Relaxed structures: F-43m ZnSe(100) on Fm-3m NaCl(100)

2 cells of ZnSe(100) on 2 of NaCl(100), with [001] along [001]; the film is strained by −1.7% and −1.7% in the plane and +1.9% along its normal. The learned potential PET-MAD placed the film on the substrate, for up to three pairs of terminations. DFT then relaxed up to 6 Å on each side of the interface, with the rest of the substrate held and the rest of the film rigid, and the same atoms of each slab alone.

The interface (14 Cl, 14 Na, 14 Se and 14 Zn atoms), relaxed in r2SCAN+rVV10:
56
Lattice="3.9255 3.9255 0 -3.9255 3.9255 0 0 0 50.4" pbc="T T F"
Cl -1.96 1.96 6.65
Cl -1.96 5.886 6.65
Na -3.922 3.925 6.756
Na 0.003 3.925 6.756
Na -1.952 1.968 9.464
Cl -3.923 3.925 9.495
Cl 0.002 3.925 9.495
Na -1.952 5.893 9.464
Na 0 0 12.262
Cl -1.963 1.963 12.262
Cl 1.963 1.963 12.262
Na 0 3.926 12.262
Cl 0 0 15.038
Na -1.963 1.963 15.038
Na 1.963 1.963 15.038
Cl 0 3.926 15.038
Na 0 0 17.814
Cl -1.963 1.963 17.814
Cl 1.963 1.963 17.814
Na 0 3.926 17.814
Na -1.964 2.003 20.596
Cl 0.038 3.92 20.592
Cl 3.884 3.919 20.592
Na -1.965 5.84 20.592
Na 0.151 3.909 23.349
Na 3.766 3.909 23.35
Cl -1.967 5.73 23.32
Cl -1.966 2.076 23.48
Zn -1.965 3.397 25.732
Se 0.237 3.621 26.295
Se -0.241 7.547 26.296
Zn 0.028 1.643 27.756
Zn -0.029 5.568 27.756
Se -1.963 5.573 29.218
Se 1.962 5.598 29.183
Zn -1.963 3.609 30.643
Zn 1.963 3.636 30.626
Se 0 3.62 32.071
Se 0 7.545 32.071
Zn 0 1.657 33.51
Zn 0 5.582 33.51
Se -1.963 5.582 34.948
Se 1.963 5.582 34.948
Zn -1.963 3.62 36.387
Zn 1.963 3.62 36.387
Se 0 3.62 37.826
Se 0 7.545 37.826
Zn 0 1.657 39.264
Zn 0 5.582 39.264
Se -1.951 5.581 40.701
Se 1.95 5.582 40.702
Zn -1.962 3.62 42.157
Zn 1.964 3.619 42.153
Se 0.002 3.356 43.644
Se -0.001 7.816 43.644
Zn -0.005 5.586 43.782

The strained slab of F-43m ZnSe(100) alone (14 Se and 14 Zn atoms), relaxed in r2SCAN+rVV10:
28
Lattice="3.9255 3.9255 0 -3.9255 3.9255 0 0 0 30.72" pbc="T T F"
Zn -1.964 3.622 6.53
Se 0.266 3.617 6.667
Se -0.268 7.544 6.669
Zn 0.001 1.656 8.158
Zn 0.005 5.581 8.156
Se -1.96 5.563 9.611
Se 1.965 5.598 9.614
Zn 1.97 3.617 11.035
Zn -1.955 3.619 11.057
Se 0.007 3.618 12.479
Se 0.007 7.543 12.479
Zn 0.007 1.655 13.918
Zn 0.007 5.58 13.918
Se -1.956 5.58 15.357
Se 1.97 5.58 15.357
Zn -1.956 3.618 16.795
Zn 1.97 3.618 16.795
Se 0.007 3.618 18.234
Se 0.007 7.543 18.234
Zn 0.007 1.655 19.672
Zn 0.007 5.58 19.672
Se -1.944 5.579 21.109
Se 1.957 5.58 21.11
Zn -1.956 3.618 22.565
Zn 1.97 3.617 22.562
Se 0.009 3.354 24.052
Se 0.006 7.814 24.052
Zn 0.001 5.584 24.19

The interface (14 Cl, 14 Na, 14 Se and 14 Zn atoms), relaxed in r2SCAN+rVV10:
56
Lattice="3.9255 3.9255 0 -3.9255 3.9255 0 0 0 53.76" pbc="T T F"
Cl -1.96 1.96 6.82
Cl -1.96 5.886 6.82
Na -3.922 3.925 6.926
Na 0.003 3.925 6.926
Na -1.952 1.968 9.633
Na -1.952 5.893 9.633
Cl -3.923 3.925 9.665
Cl 0.002 3.925 9.665
Na 0 0 12.432
Cl -1.963 1.963 12.432
Cl 1.963 1.963 12.432
Na 0 3.926 12.432
Cl 0 0 15.208
Na -1.963 1.963 15.208
Na 1.963 1.963 15.208
Cl 0 3.926 15.208
Na 0 0 17.983
Cl -1.963 1.963 17.983
Cl 1.963 1.963 17.983
Na 0 3.926 17.983
Na 1.962 1.976 20.764
Cl -3.913 3.926 20.758
Cl -0.014 3.926 20.765
Na 1.962 5.875 20.765
Na -3.887 3.924 23.494
Na -0.032 3.923 23.517
Cl 1.96 2.013 23.561
Cl 1.96 5.835 23.561
Se -1.76 3.92 26.367
Zn -1.685 2.437 28.107
Zn -1.683 5.403 28.108
Se 0.273 1.962 29.472
Se 0.273 5.88 29.473
Zn -3.685 3.922 30.913
Zn 0.291 3.92 30.92
Se -1.698 3.921 32.342
Se 2.231 3.921 32.365
Zn -1.693 1.958 33.786
Zn -1.693 5.884 33.786
Se 0.27 1.958 35.225
Se 0.27 5.884 35.225
Zn -3.656 3.921 36.663
Zn 0.27 3.921 36.663
Se -1.693 3.921 38.102
Se 2.233 3.921 38.102
Zn -1.693 1.958 39.541
Zn -1.693 5.884 39.541
Se 0.27 1.958 40.979
Se 0.27 5.884 40.979
Zn -3.655 3.94 42.411
Zn 0.272 3.902 42.415
Se -1.694 3.925 43.867
Se 2.237 3.923 43.869
Zn -1.215 5.887 45.225
Zn 1.757 5.891 45.222
Se 0.274 5.874 46.962

The strained slab of F-43m ZnSe(100) alone (14 Se and 14 Zn atoms), relaxed in r2SCAN+rVV10:
28
Lattice="3.9255 3.9255 0 -3.9255 3.9255 0 0 0 33.6" pbc="T T F"
Se -1.702 3.92 6.482
Zn -1.693 2.452 8.238
Zn -1.691 5.389 8.236
Se 0.271 1.959 9.597
Se 0.27 5.883 9.598
Zn -3.681 3.922 11.048
Zn 0.298 3.921 11.049
Se -1.691 3.921 12.472
Se 2.235 3.921 12.497
Zn -1.688 1.958 13.919
Zn -1.688 5.884 13.919
Se 0.275 1.958 15.358
Se 0.275 5.884 15.358
Zn -3.651 3.921 16.797
Zn 0.275 3.921 16.797
Se -1.688 3.921 18.235
Se 2.238 3.921 18.235
Zn -1.688 1.958 19.674
Zn -1.688 5.884 19.674
Se 0.275 1.958 21.113
Se 0.275 5.884 21.113
Zn -3.65 3.94 22.544
Zn 0.277 3.902 22.548
Se -1.689 3.925 24
Se 2.242 3.922 24.002
Zn -1.21 5.887 25.358
Zn 1.761 5.891 25.355
Se 0.279 5.874 27.095
